Relaxed structures from a DFT study of these cases:
- the reaction O-H* + HfCl4 → O-HfCl3* + HCl at a full inhibitor layer of acetylacetone (enol) (bound by Hacac + OH* → C5H7O2* + H2O; 3.1 per nm²), less one molecule per cell, on amorphous Ta2O5 with 4.7 OH per nm²
- HfCl4 adsorbed on a full inhibitor layer of acetylacetone (enol) (bound by Hacac + OH* → C5H7O2* + H2O; 3.1 per nm²), less one molecule per cell, on amorphous Ta2O5 with 4.7 OH per nm²
- the reaction [C5H7O2]* + HfCl4 → Cl* + [C5H7O2]HfCl3* at a full inhibitor layer of acetylacetone (enol) (bound by Hacac + OH* → C5H7O2* + H2O; 3.1 per nm²), less one molecule per cell, on amorphous Ta2O5 with 4.7 OH per nm²
- the reaction [C5H7O2]* + HfCl4 → Cl* + [C5H7O2]HfCl3* at a full inhibitor layer of acetylacetone (enol) (bound by Hacac + OH* → C5H7O2* + H2O; 3.1 per nm²) on amorphous Ta2O5 with 4.7 OH per nm²
- the reaction O-H* + HfCl4 → O-HfCl3* + HCl at a full inhibitor layer of acetylacetone (enol) (bound by Hacac + OH* → C5H7O2* + H2O; 3.1 per nm²) on amorphous Ta2O5 with 4.7 OH per nm²
- HfCl4 adsorbed on a full inhibitor layer of acetylacetone (enol) (bound by Hacac + OH* → C5H7O2* + H2O; 3.1 per nm²) on amorphous Ta2O5 with 4.7 OH per nm²

They can include metastable forms and reference structures, such as a clean host or a free molecule. Learned potentials proposed many of the starting structures, and made any amorphous part.

A slab (C15Cl4H30HfO69Ta24), relaxed in r2SCAN+rVV10 with the first 49 atoms held:
143
Lattice="11.1278 0 0 -0.443 11.4116 0 0 0 30" pbc="T T F"
H 3.724 9.519 6
H 2.882 7.387 6.176
O 2.842 9.295 6.318
O 2.924 6.495 6.567
H 0.595 9.244 6.573
H 1.854 0.684 7.546
O 0.745 9.534 7.479
H 6.773 5.905 7.679
O 9.882 7.999 7.74
O 7.698 6.181 7.752
O 4.599 10.291 7.785
O 2.536 0.328 8.125
O 4.84 5.154 8.054
Ta 2.679 9.712 8.248
Ta 3.183 6.081 8.387
O 7.596 0.341 8.471
O 9.711 10.951 8.577
H 5.228 4.593 8.747
O 1.61 5.16 8.701
O 10.525 2.332 8.774
O 10.202 5.142 8.752
Ta 9.133 6.652 8.841
O 3.209 7.957 8.753
Ta 5.841 0.005 9.033
O 1.934 2.64 8.963
Ta 10.502 9.309 9.037
O 4.866 1.625 9.154
Ta 9.224 1.087 9.33
Ta 0.371 3.85 9.551
O 7.918 2.576 9.663
O 1.227 9.525 9.707
Ta 3.028 1.444 9.814
O 8.508 8.423 9.819
O 3.427 10.754 9.916
O -0.254 7.551 10.129
O 3.652 5.793 10.381
O 8.093 5.995 10.474
O 5.946 4.169 10.618
O 5.814 10.594 10.649
Ta 7.89 4.029 10.814
O 9.86 3.814 10.904
O 9.649 0.663 11.041
O 5.704 8.032 10.97
O 10.435 9.963 11.014
O 1.763 1.004 11.234
O 3.557 2.826 11.165
O 1.224 3.877 11.188
Ta 7.494 7.897 11.373
O 2.809 8.551 11.393
Ta 4.342 4.619 11.554
Ta 0.813 8.442 11.566
Ta 4.319 9.602 11.627
Ta 0.241 0.012 12.199
O -0.068 2.029 12.53
O 7.729 9.392 12.494
O 7.984 3.489 12.563
O 1.379 6.796 12.573
Ta 1.955 2.699 12.693
O 1.013 9.985 12.69
O 3.731 11.08 12.682
O 10.323 8.05 12.793
O 5.37 5.556 12.876
Ta 10.007 3.568 12.989
O 2.941 4.583 12.976
O 9.924 5.421 12.981
O 7.714 6.831 13.037
O 4.776 8.804 13.346
O 3.626 2.24 13.583
O 1.605 0.873 13.682
O 9.797 11.061 13.712
O 0.755 3.924 13.773
Ta 1.756 5.765 14.072
Ta 9.666 6.957 14.127
O 7.359 0.035 14.216
Ta 8.283 10.142 14.178
Ta 3.404 0.471 14.304
Ta 6.516 5.885 14.339
O 9.323 3.17 14.726
O 2.953 7.036 14.832
O 0.153 6.463 15.001
O 8.731 8.459 14.982
O 3.009 10.001 15.004
O 6.4 4.144 15.074
Ta 4.15 8.523 15.096
O 8.351 5.696 15.239
O 5.024 0.756 15.437
O 5.595 7.036 15.399
O 2.389 4.385 15.662
O 5.731 9.611 15.85
Ta 6.711 0.339 16.033
O 2.532 1.286 15.994
Ta 8.062 3.793 15.998
O 8.174 10.747 16.17
O 7.452 2.041 16.407
H 1.166 8.022 16.45
H 6.213 9.086 16.515
H 1.299 9.74 16.719
C 2.76 4.248 16.866
H 8.365 10.096 16.864
C 2.875 1.698 17.156
O 3.679 8.503 17.194
C 1.303 8.773 17.231
H 3.805 6.04 17.312
O 9.524 3.858 17.394
C 3.005 3.031 17.539
H 2.063 6.139 17.518
O 7.05 4.664 17.614
C 2.93 5.496 17.677
H 3.305 11.277 17.775
C 2.628 8.604 17.904
H 0.475 8.733 17.936
O 6.024 11.305 17.91
C 3.087 0.632 18.185
Cl 7.595 8.506 18.318
H 2.125 0.154 18.395
H 3.289 3.158 18.575
C 9.617 4.093 18.663
H 0.607 4.191 18.721
H 3.053 5.298 18.74
C 7.327 4.913 18.836
H 3.501 1.01 19.116
H 5.802 6.347 19.116
H -0.069 2.646 19.182
C 10.92 3.727 19.279
C 2.658 8.53 19.314
C 8.577 4.63 19.402
Hf 6.366 10.31 19.479
C 6.222 5.491 19.647
H 5.434 4.739 19.746
O 4.956 8.866 19.729
H 1.702 8.42 19.804
C 3.763 8.595 20.146
H -0.156 4.003 20.329
Cl 8.391 11.08 20.449
H 8.73 4.827 20.452
H 6.553 5.792 20.638
Cl 5.492 0.21 21.075
H 4.392 2.103 21.23
Cl 3.638 3.157 21.373
C 3.623 8.367 21.613
H 4.282 7.545 21.904
H 2.602 8.132 21.902
H 3.963 9.257 22.148

A slab (C15Cl3H29HfO69Ta24), relaxed in r2SCAN+rVV10 with the first 49 atoms held:
141
Lattice="11.1278 0 0 -0.443 11.4116 0 0 0 30" pbc="T T F"
H 3.724 9.519 6
H 2.882 7.387 6.176
O 2.842 9.295 6.318
O 2.924 6.495 6.567
H 0.595 9.244 6.573
H 1.854 0.684 7.546
O 0.745 9.534 7.479
H 6.773 5.905 7.679
O 9.882 7.999 7.74
O 7.698 6.181 7.752
O 4.599 10.291 7.785
O 2.536 0.328 8.125
O 4.84 5.154 8.054
Ta 2.679 9.712 8.248
Ta 3.183 6.081 8.387
O 7.596 0.341 8.471
O 9.711 10.951 8.577
H 5.228 4.593 8.747
O 1.61 5.16 8.701
O 10.525 2.332 8.774
O 10.202 5.142 8.752
Ta 9.133 6.652 8.841
O 3.209 7.957 8.753
Ta 5.841 0.005 9.033
O 1.934 2.64 8.963
Ta 10.502 9.309 9.037
O 4.866 1.625 9.154
Ta 9.224 1.087 9.33
Ta 0.371 3.85 9.551
O 7.918 2.576 9.663
O 1.227 9.525 9.707
Ta 3.028 1.444 9.814
O 8.508 8.423 9.819
O 3.427 10.754 9.916
O -0.254 7.551 10.129
O 3.652 5.793 10.381
O 8.093 5.995 10.474
O 5.946 4.169 10.618
O 5.814 10.594 10.649
Ta 7.89 4.029 10.814
O 9.86 3.814 10.904
O 9.649 0.663 11.041
O 5.704 8.032 10.97
O 10.435 9.963 11.014
O 1.763 1.004 11.234
O 3.557 2.826 11.165
O 1.224 3.877 11.188
Ta 7.494 7.897 11.373
O 2.809 8.551 11.393
Ta 4.342 4.619 11.554
Ta 0.813 8.442 11.566
Ta 4.319 9.602 11.627
Ta 0.244 0.012 12.2
O -0.065 2.028 12.532
O 7.733 9.391 12.493
O 7.985 3.487 12.562
O 1.376 6.795 12.569
Ta 1.957 2.7 12.696
O 1.014 9.985 12.689
O 3.735 11.084 12.681
O 10.323 8.049 12.796
O 5.369 5.558 12.874
Ta 10.007 3.567 12.989
O 2.94 4.585 12.975
O 9.922 5.419 12.982
O 7.713 6.831 13.037
O 4.773 8.805 13.347
O 3.631 2.245 13.583
O 1.612 0.875 13.686
O 9.801 11.062 13.713
O 0.756 3.925 13.774
Ta 1.754 5.767 14.07
Ta 9.664 6.956 14.128
O 7.363 0.027 14.218
Ta 8.288 10.14 14.177
Ta 3.415 0.476 14.304
Ta 6.513 5.887 14.337
O 9.322 3.169 14.726
O 2.949 7.038 14.829
O 0.152 6.462 15.002
O 8.73 8.455 14.982
O 3.007 10.006 14.999
O 6.397 4.14 15.063
Ta 4.146 8.526 15.097
O 8.345 5.696 15.241
O 5.033 0.751 15.44
O 5.585 7.031 15.398
O 2.392 4.386 15.659
O 5.727 9.604 15.853
Ta 6.719 0.327 16.041
O 2.55 1.305 16.003
Ta 8.053 3.787 15.991
O 8.182 10.74 16.171
O 7.457 2.033 16.404
H 1.138 8.064 16.437
H 6.209 9.077 16.521
H 1.284 9.782 16.698
C 2.772 4.264 16.862
H 8.369 10.083 16.862
C 2.916 1.716 17.157
O 3.652 8.511 17.187
C 1.28 8.817 17.215
H 3.816 6.06 17.289
O 9.512 3.901 17.386
C 3.035 3.053 17.538
H 2.074 6.164 17.483
O 7.014 4.634 17.61
C 2.938 5.522 17.656
H 3.365 11.297 17.746
C 2.601 8.641 17.892
H 0.45 8.789 17.918
O 6.047 11.293 17.911
C 3.167 0.654 18.182
Cl 7.542 8.441 18.27
H 2.214 0.178 18.433
H 3.342 3.185 18.567
C 9.618 4.214 18.636
H 0.6 4.393 18.619
H 3.055 5.343 18.723
C 7.297 4.932 18.817
H 3.626 1.031 19.092
H 5.712 6.301 19.101
H 0 2.869 19.234
C 10.95 3.948 19.241
C 2.628 8.597 19.303
C 8.57 4.741 19.369
Hf 6.388 10.289 19.482
C 6.174 5.469 19.636
H 5.423 4.682 19.746
O 4.937 8.868 19.71
H 1.667 8.534 19.795
C 3.737 8.647 20.132
H -0.108 4.32 20.261
H 8.734 4.995 20.405
Cl 8.499 10.947 20.373
H 6.503 5.799 20.618
Cl 5.608 0.214 21.067
C 3.588 8.461 21.606
H 4.272 7.675 21.933
H 2.571 8.204 21.892
H 3.895 9.381 22.109

A slab (C15H30O69Ta24), relaxed in r2SCAN+rVV10 with the first 49 atoms held:
138
Lattice="11.1278 0 0 -0.443 11.4116 0 0 0 30" pbc="T T F"
H 3.724 9.519 6
H 2.882 7.387 6.176
O 2.842 9.295 6.318
O 2.924 6.495 6.567
H 0.595 9.244 6.573
H 1.854 0.684 7.546
O 0.745 9.534 7.479
H 6.773 5.905 7.679
O 9.882 7.999 7.74
O 7.698 6.181 7.752
O 4.599 10.291 7.785
O 2.536 0.328 8.125
O 4.84 5.154 8.054
Ta 2.679 9.712 8.248
Ta 3.183 6.081 8.387
O 7.596 0.341 8.471
O 9.711 10.951 8.577
H 5.228 4.593 8.747
O 1.61 5.16 8.701
O 10.525 2.332 8.774
O 10.202 5.142 8.752
Ta 9.133 6.652 8.841
O 3.209 7.957 8.753
Ta 5.841 0.005 9.033
O 1.934 2.64 8.963
Ta 10.502 9.309 9.037
O 4.866 1.625 9.154
Ta 9.224 1.087 9.33
Ta 0.371 3.85 9.551
O 7.918 2.576 9.663
O 1.227 9.525 9.707
Ta 3.028 1.444 9.814
O 8.508 8.423 9.819
O 3.427 10.754 9.916
O -0.254 7.551 10.129
O 3.652 5.793 10.381
O 8.093 5.995 10.474
O 5.946 4.169 10.618
O 5.814 10.594 10.649
Ta 7.89 4.029 10.814
O 9.86 3.814 10.904
O 9.649 0.663 11.041
O 5.704 8.032 10.97
O 10.435 9.963 11.014
O 1.763 1.004 11.234
O 3.557 2.826 11.165
O 1.224 3.877 11.188
Ta 7.494 7.897 11.373
O 2.809 8.551 11.393
Ta 4.343 4.615 11.55
Ta 0.813 8.447 11.561
Ta 4.316 9.622 11.635
Ta 0.23 0.009 12.214
O -0.067 2.026 12.517
O 1.362 6.769 12.54
O 7.754 9.38 12.501
O 7.983 3.514 12.566
Ta 1.959 2.683 12.692
O 1 9.982 12.699
O 3.716 11.096 12.675
O 10.333 8.054 12.807
O 5.384 5.531 12.882
Ta 10.023 3.566 12.974
O 2.947 4.572 12.973
O 9.956 5.422 12.98
O 7.734 6.827 13.03
O 4.831 8.873 13.367
O 3.611 2.24 13.605
O 1.597 0.869 13.677
O 9.748 11.089 13.711
O 0.764 3.908 13.78
Ta 1.764 5.762 14.036
Ta 9.692 6.943 14.133
Ta 8.275 10.105 14.202
Ta 3.396 0.462 14.328
Ta 6.543 5.888 14.325
O 6.794 11.256 14.296
O 9.304 3.115 14.681
O 3.005 7.01 14.711
O 0.179 6.46 15.018
O 8.752 8.44 15.013
O 2.962 9.987 14.967
O 6.407 4.156 15.122
Ta 4.142 8.532 15.086
O 8.371 5.682 15.219
O 5.646 7.082 15.349
O 4.991 0.777 15.469
O 2.427 4.362 15.695
O 2.455 1.21 16.012
Ta 8.077 3.743 15.974
Ta 6.661 0.298 16.127
O 5.537 9.648 16.124
O 8.148 10.724 16.21
O 7.487 2.011 16.406
C 3.095 4.157 16.747
H 3.69 6.205 16.834
H 0.958 7.709 16.919
H 1.085 9.449 16.895
H 8.417 10.136 16.92
O 3.499 8.323 17.031
H 5.514 9.303 17.044
C 2.899 1.62 17.145
O 9.73 4.069 17.147
C 3.816 5.296 17.398
C 3.211 2.932 17.457
H 4.878 5.052 17.468
H 0.83 5.46 17.46
C 1.209 8.571 17.54
O 7.238 4.632 17.684
H 3.295 11.187 17.756
O 6.468 0.041 18
C 2.642 8.516 17.959
C 10.028 4.918 18.063
C 3.096 0.552 18.175
H 2.128 0.09 18.39
H 3.695 3.049 18.42
C 0.35 5.058 18.356
H 3.448 5.446 18.418
H 0.528 8.643 18.388
H 0.791 4.071 18.518
H 5.878 10.639 18.518
C 7.702 5.421 18.577
C 9.068 5.649 18.753
H 6.173 6.854 18.856
O 5.359 9.032 18.897
H 3.538 0.921 19.098
H 0.545 5.71 19.204
C 3.035 8.702 19.278
C 6.697 6.094 19.445
H 9.387 6.334 19.524
C 4.374 8.952 19.674
H 5.952 5.369 19.776
H 2.261 8.779 20.029
H 7.158 6.582 20.301
C 4.643 9.188 21.141
H 5.135 10.155 21.26
H 5.347 8.43 21.493
H 3.745 9.156 21.754

A slab (C15Cl4H30HfO69Ta24), relaxed in r2SCAN+rVV10 with the first 49 atoms held:
143
Lattice="11.1278 0 0 -0.443 11.4116 0 0 0 30" pbc="T T F"
H 3.724 9.519 6
H 2.882 7.387 6.176
O 2.842 9.295 6.318
O 2.924 6.495 6.567
H 0.595 9.244 6.573
H 1.854 0.684 7.546
O 0.745 9.534 7.479
H 6.773 5.905 7.679
O 9.882 7.999 7.74
O 7.698 6.181 7.752
O 4.599 10.291 7.785
O 2.536 0.328 8.125
O 4.84 5.154 8.054
Ta 2.679 9.712 8.248
Ta 3.183 6.081 8.387
O 7.596 0.341 8.471
O 9.711 10.951 8.577
H 5.228 4.593 8.747
O 1.61 5.16 8.701
O 10.525 2.332 8.774
O 10.202 5.142 8.752
Ta 9.133 6.652 8.841
O 3.209 7.957 8.753
Ta 5.841 0.005 9.033
O 1.934 2.64 8.963
Ta 10.502 9.309 9.037
O 4.866 1.625 9.154
Ta 9.224 1.087 9.33
Ta 0.371 3.85 9.551
O 7.918 2.576 9.663
O 1.227 9.525 9.707
Ta 3.028 1.444 9.814
O 8.508 8.423 9.819
O 3.427 10.754 9.916
O -0.254 7.551 10.129
O 3.652 5.793 10.381
O 8.093 5.995 10.474
O 5.946 4.169 10.618
O 5.814 10.594 10.649
Ta 7.89 4.029 10.814
O 9.86 3.814 10.904
O 9.649 0.663 11.041
O 5.704 8.032 10.97
O 10.435 9.963 11.014
O 1.763 1.004 11.234
O 3.557 2.826 11.165
O 1.224 3.877 11.188
Ta 7.494 7.897 11.373
O 2.809 8.551 11.393
Ta 4.332 4.598 11.545
Ta 0.811 8.453 11.564
Ta 4.318 9.617 11.636
Ta 0.248 0.029 12.182
O 7.793 9.4 12.449
O 11.015 2.045 12.569
O 7.974 3.496 12.586
O 1.337 6.809 12.566
O 3.721 11.136 12.635
Ta 1.917 2.739 12.7
O 1.016 10.003 12.679
O 10.292 8.09 12.803
O 2.913 4.625 12.948
O 5.377 5.443 12.929
O 9.951 5.426 12.926
O 7.681 6.832 13.024
Ta 9.956 3.569 13.084
O 4.822 8.92 13.377
O 3.6 2.31 13.552
O 1.604 0.9 13.684
O 9.843 11.071 13.728
O 0.751 3.941 13.801
Ta 1.766 5.788 14.065
Ta 9.696 6.917 14.105
Ta 8.39 10.049 14.136
O 6.898 11.248 14.125
Ta 3.402 0.522 14.258
Ta 6.522 5.884 14.345
O 2.987 7.095 14.709
O 9.32 3.342 14.857
O 0.157 6.465 15.016
O 8.743 8.405 15.001
O 3.023 10.093 14.985
O 8.361 5.669 15.12
Ta 4.131 8.572 15.117
O 5.113 0.932 15.284
O 6.407 4.187 15.286
O 5.654 7.147 15.326
O 2.435 4.503 15.667
Ta 6.712 0.298 15.847
O 2.688 1.405 15.968
O 5.555 9.807 16.115
O 8.232 10.683 16.136
Ta 8.032 3.91 16.219
O 7.886 1.816 16.258
C 2.905 4.36 16.841
H 8.41 9.974 16.78
Cl -0.005 0.824 17.034
O 3.532 8.441 17.033
C 3.157 1.817 17.079
H 5.549 9.474 17.071
H 0.972 8.01 17.207
H 1.164 9.749 17.171
H 4.002 6.109 17.3
C 3.248 3.151 17.468
O 8.119 5.514 17.469
H 2.264 6.266 17.502
H 3.489 11.301 17.535
O 9.524 3.265 17.697
C 3.107 5.594 17.656
C 1.333 8.86 17.792
O 6.95 0.196 17.891
Hf 8.937 1.001 17.962
C 2.797 8.75 18.048
C 3.565 0.768 18.065
Cl 6.531 3.365 18.157
H 1.002 3.236 18.311
H 6.352 10.764 18.375
H 3.662 3.283 18.457
H 2.673 0.457 18.621
C 10.175 3.943 18.622
C 8.611 5.82 18.603
O 5.617 9.242 18.627
H 3.235 5.382 18.715
H 7.58 7.687 18.679
H 0.75 8.971 18.704
H 4.318 1.129 18.766
Cl 8.955 10.16 18.925
C 0.305 3.362 19.144
C 9.732 5.157 19.106
C 7.92 6.897 19.346
C 3.351 8.993 19.29
C 4.734 9.202 19.525
H 0.149 2.37 19.566
H 7.025 6.439 19.784
H 0.745 4.012 19.897
H 10.245 5.58 19.957
H 8.533 7.313 20.142
H 2.676 9.134 20.124
Cl 8.789 1.68 20.241
C 5.175 9.472 20.938
H 6.26 9.54 20.984
H 4.746 10.418 21.28
H 4.812 8.697 21.615

A slab (C15Cl4H30HfO69Ta24), relaxed in r2SCAN+rVV10 with the first 49 atoms held:
143
Lattice="11.1278 0 0 -0.443 11.4116 0 0 0 30" pbc="T T F"
H 3.724 9.519 6
H 2.882 7.387 6.176
O 2.842 9.295 6.318
O 2.924 6.495 6.567
H 0.595 9.244 6.573
H 1.854 0.684 7.546
O 0.745 9.534 7.479
H 6.773 5.905 7.679
O 9.882 7.999 7.74
O 7.698 6.181 7.752
O 4.599 10.291 7.785
O 2.536 0.328 8.125
O 4.84 5.154 8.054
Ta 2.679 9.712 8.248
Ta 3.183 6.081 8.387
O 7.596 0.341 8.471
O 9.711 10.951 8.577
H 5.228 4.593 8.747
O 1.61 5.16 8.701
O 10.525 2.332 8.774
O 10.202 5.142 8.752
Ta 9.133 6.652 8.841
O 3.209 7.957 8.753
Ta 5.841 0.005 9.033
O 1.934 2.64 8.963
Ta 10.502 9.309 9.037
O 4.866 1.625 9.154
Ta 9.224 1.087 9.33
Ta 0.371 3.85 9.551
O 7.918 2.576 9.663
O 1.227 9.525 9.707
Ta 3.028 1.444 9.814
O 8.508 8.423 9.819
O 3.427 10.754 9.916
O -0.254 7.551 10.129
O 3.652 5.793 10.381
O 8.093 5.995 10.474
O 5.946 4.169 10.618
O 5.814 10.594 10.649
Ta 7.89 4.029 10.814
O 9.86 3.814 10.904
O 9.649 0.663 11.041
O 5.704 8.032 10.97
O 10.435 9.963 11.014
O 1.763 1.004 11.234
O 3.557 2.826 11.165
O 1.224 3.877 11.188
Ta 7.494 7.897 11.373
O 2.809 8.551 11.393
Ta 4.329 4.594 11.543
Ta 0.81 8.452 11.56
Ta 4.315 9.621 11.638
Ta 0.247 0.026 12.184
O 7.773 9.406 12.465
O 11.017 2.045 12.559
O 7.984 3.501 12.591
O 1.334 6.806 12.557
O 3.709 11.13 12.642
Ta 1.92 2.734 12.7
O 1.012 10 12.684
O 10.282 8.086 12.779
O 5.38 5.408 12.933
O 9.959 5.424 12.935
O 2.913 4.621 12.95
O 7.671 6.83 13.016
Ta 9.965 3.567 13.075
O 4.834 8.923 13.371
O 3.593 2.293 13.551
O 1.59 0.896 13.689
O 9.834 11.063 13.726
O 0.754 3.937 13.798
Ta 1.76 5.789 14.058
Ta 9.694 6.931 14.1
Ta 8.368 10.069 14.139
O 6.934 11.339 14.146
Ta 3.381 0.506 14.271
Ta 6.526 5.85 14.345
O 2.99 7.085 14.698
O 9.377 3.301 14.871
O 0.157 6.487 15.011
O 8.752 8.424 15.001
O 3.023 10.077 14.989
O 8.36 5.685 15.089
Ta 4.147 8.556 15.109
O 5.086 0.932 15.292
O 6.523 4.156 15.285
O 5.654 7.122 15.32
O 2.405 4.507 15.675
Ta 6.691 0.331 15.863
O 2.677 1.418 15.975
O 5.56 9.814 16.077
Ta 8.166 3.945 16.244
O 8.171 10.65 16.179
O 7.825 1.86 16.378
H 8.283 9.886 16.768
Cl 11.086 0.613 16.902
C 2.825 4.373 16.867
O 3.584 8.414 17.03
H 5.608 9.444 17.021
C 3.136 1.835 17.09
H 1.318 9.862 17.152
O 9.063 5.428 17.285
H 1.019 8.146 17.265
H 2.175 6.311 17.428
C 3.201 3.167 17.489
H 3.92 6.075 17.474
H 3.55 11.354 17.553
C 2.957 5.606 17.698
O 9.661 2.959 17.818
C 1.439 8.995 17.811
O 6.896 0.168 17.895
H 9.827 7.806 17.885
Hf 8.93 0.889 17.976
C 3.541 0.785 18.076
C 2.894 8.793 18.052
Cl 6.739 4.004 18.192
C 9.783 5.732 18.294
H 6.311 10.713 18.347
H 3.603 3.305 18.484
H 2.633 0.403 18.556
O 5.741 9.144 18.558
C 10.502 3.451 18.682
C 9.67 7.138 18.732
H 0.875 9.181 18.723
H 4.221 1.16 18.839
H 1.198 2.434 18.827
H 2.929 5.394 18.765
C 10.593 4.809 18.933
H 8.641 7.313 19.06
Cl 8.965 10.183 19.092
C 3.485 9.017 19.281
C 0.295 2.551 19.434
H 10.354 7.39 19.538
C 4.883 9.138 19.485
H 11.023 1.56 19.629
H 0.125 5.144 19.719
H 2.834 9.205 20.124
Cl 8.374 1.665 20.188
H 0.567 3.011 20.383
C 5.402 9.342 20.878
H 5.974 10.273 20.917
H 6.107 8.54 21.107
H 4.614 9.359 21.628
